Relaxed point defects in LiBiGe3Te5 (Cm)

Each is one defect in a periodic cell, named by the atoms that it adds and removes. Nearby atoms may have rearranged, and its site needn't be the most stable one. Unless it was free, the lattice is the bulk crystal's, which may come from another functional.

One Te vacancy (Bi6Ge18Li6Te29), relaxed in r2SCAN:
59
Lattice="1.6877 6.4029 9.4179 -1.6877 6.4029 -9.4179 -17.7195 0 -18.702" pbc="T T T"
Te -18.4 6.403 -25.316
Ge -17.117 6.403 -22.319
Te -15.736 6.403 -19.749
Li -10.789 6.403 -18.515
Te -12.53 4.19 -17.916
Te -12.53 8.616 -17.916
Bi -14.512 1.814 -16.817
Bi -14.512 10.992 -16.817
Bi -14.521 6.403 -16.599
Te -9.443 6.403 -15.947
Te -16.541 4.256 -15.803
Te -16.541 8.549 -15.803
Ge -11.434 4.229 -14.654
Ge -11.434 8.577 -14.654
Te -13.214 2.105 -13.986
Te -13.214 10.7 -13.986
Te -13.167 6.403 -13.912
Ge -15.517 4.286 -13.083
Ge -15.517 8.52 -13.083
Ge -8.3 6.403 -13.024
Te -10.006 4.264 -12.227
Te -10.006 8.541 -12.227
Ge -12.212 2.141 -10.888
Ge -12.212 10.664 -10.888
Te -6.929 6.403 -10.413
Te -14.023 4.317 -10.307
Te -14.023 8.489 -10.307
Ge -12.235 6.403 -10.246
Li -8.755 3.983 -9.26
Li -1.873 6.403 -9.264
Li -8.755 8.823 -9.26
Te -3.668 4.26 -8.604
Te -3.668 8.546 -8.604
Bi -5.722 2.139 -7.313
Bi -5.713 6.403 -7.342
Bi -5.722 10.667 -7.313
Te -7.77 4.282 -6.573
Te -7.77 8.524 -6.573
Ge -2.57 4.259 -5.314
Ge -2.57 8.547 -5.314
Ge -9.736 6.403 -5.168
Te -4.338 2.13 -4.648
Te -4.336 6.403 -4.643
Te -4.338 10.676 -4.648
Ge -6.592 4.238 -3.606
Ge -6.592 8.567 -3.606
Te -1.154 4.254 -2.886
Te -1.154 8.551 -2.886
Te -8.32 6.403 -2.786
Ge -3.39 2.133 -1.557
Ge -3.316 6.403 -1.567
Ge -3.39 10.673 -1.557
Te -5.163 4.287 -1.048
Te -5.163 8.519 -1.048
Li -0.152 4.28 0.227
Li -0.152 8.526 0.227
Te -1.961 6.403 0.833
Ge -0.742 6.403 3.981
Te 0.535 6.403 6.484
